Relaxed structures: F-43m AlSb(110) on P213 FeSi(110)

1 cell of AlSb(110) on 1 of FeSi(110), with [1-10] along [001]; the film is strained by +0.9% and +0.9% in the plane and −0.5% along its normal. The learned potential PET-MAD placed the film on the substrate, for up to three pairs of terminations. DFT then relaxed up to 6 Å on each side of the interface, with the rest of the substrate held and the rest of the film rigid, and the same atoms of each slab alone.

The interface (11 Al, 32 Fe, 11 Sb and 32 Si atoms), relaxed in r2SCAN+rVV10:
86
Lattice="4.3987 0 0 0 6.2207 0 0 0 60.48" pbc="T T F"
Si 2.655 6.091 6.578
Si 1.746 3.683 7.172
Fe 0.466 5.555 7.152
Fe 3.926 3.19 7.803
Fe 1.729 1.525 7.963
Si 3.979 1.023 8.489
Fe 2.7 5.338 8.711
Si 0.408 4.687 9.239
Si 2.605 3.083 9.611
Si 1.801 0.586 10.184
Fe 0.481 2.402 10.179
Fe 3.907 0.006 10.894
Fe 1.708 4.657 11.061
Fe 2.692 2.252 11.737
Si 3.994 4.094 11.741
Si 0.401 1.555 12.301
Si 2.601 0 12.721
Si 1.798 3.678 13.288
Fe 0.497 5.518 13.288
Fe 3.902 3.11 13.991
Fe 1.703 1.555 14.141
Si 3.997 0.988 14.844
Fe 2.696 5.368 14.844
Si 0.401 4.665 15.411
Si 2.601 3.11 15.831
Si 1.798 0.568 16.399
Fe 0.497 2.408 16.399
Fe 3.902 0 17.101
Fe 1.703 4.665 17.252
Fe 2.696 2.257 17.954
Si 3.997 4.098 17.954
Si 0.401 1.555 18.521
Si 2.601 0 18.942
Si 1.798 3.678 19.509
Fe 0.497 5.518 19.509
Fe 3.902 3.11 20.211
Fe 1.703 1.555 20.362
Si 3.997 0.988 21.064
Fe 2.696 5.368 21.064
Si 0.401 4.665 21.632
Si 2.601 3.11 22.052
Si 1.798 0.568 22.619
Fe 0.497 2.408 22.619
Fe 3.902 0 23.322
Fe 1.703 4.665 23.472
Fe 2.696 2.257 24.175
Si 3.997 4.098 24.175
Si 0.401 1.555 24.742
Si 2.601 0 25.162
Si 1.796 3.672 25.729
Fe 0.496 5.513 25.728
Fe 3.904 3.107 26.424
Fe 1.702 1.544 26.578
Si 3.994 0.967 27.277
Fe 2.684 5.354 27.278
Si 0.405 4.675 27.855
Si 2.595 3.098 28.24
Fe 0.498 2.405 28.795
Si 1.791 0.529 28.881
Fe 3.91 0.002 29.55
Fe 1.716 4.604 29.703
Si 4.016 4.093 30.332
Fe 2.691 2.254 30.385
Si 0.454 1.585 30.877
Al 2.747 0.118 31.61
Sb 1.756 3.825 32.221
Sb 3.212 0.823 34.219
Al 0.999 2.354 34.365
Al 3.196 5.499 36.404
Sb 0.995 3.979 36.452
Sb 3.197 0.836 38.586
Al 1 2.38 38.586
Sb 0.997 3.946 40.755
Al 3.199 5.49 40.755
Sb 3.197 0.836 42.924
Al 1 2.38 42.924
Sb 0.997 3.946 45.093
Al 3.199 5.49 45.093
Sb 3.197 0.836 47.263
Al 1 2.38 47.262
Sb 1.002 3.924 49.447
Al 3.202 5.475 49.413
Sb 3.202 0.865 51.563
Al 1.005 2.412 51.684
Al 3.197 5.023 53.207
Sb 0.998 3.77 53.991

The strained slab of F-43m AlSb(110) alone (11 Al and 11 Sb atoms), relaxed in r2SCAN+rVV10:
22
Lattice="4.3987 0 0 0 6.2207 0 0 0 35.84" pbc="T T F"
Sb 0.977 3.593 6.855
Al 3.176 4.848 7.637
Al 0.985 2.239 9.162
Sb 3.183 0.691 9.281
Sb 0.982 3.755 11.398
Al 3.182 5.302 11.432
Sb 3.177 0.665 13.58
Al 0.98 2.208 13.58
Sb 0.978 3.775 15.749
Al 3.179 5.319 15.749
Sb 3.177 0.665 17.919
Al 0.98 2.208 17.918
Sb 0.978 3.775 20.088
Al 3.179 5.319 20.087
Sb 3.177 0.665 22.257
Al 0.98 2.208 22.257
Sb 0.983 3.753 24.441
Al 3.182 5.303 24.407
Sb 3.182 0.694 26.557
Al 0.985 2.241 26.679
Al 3.177 4.852 28.201
Sb 0.978 3.599 28.985
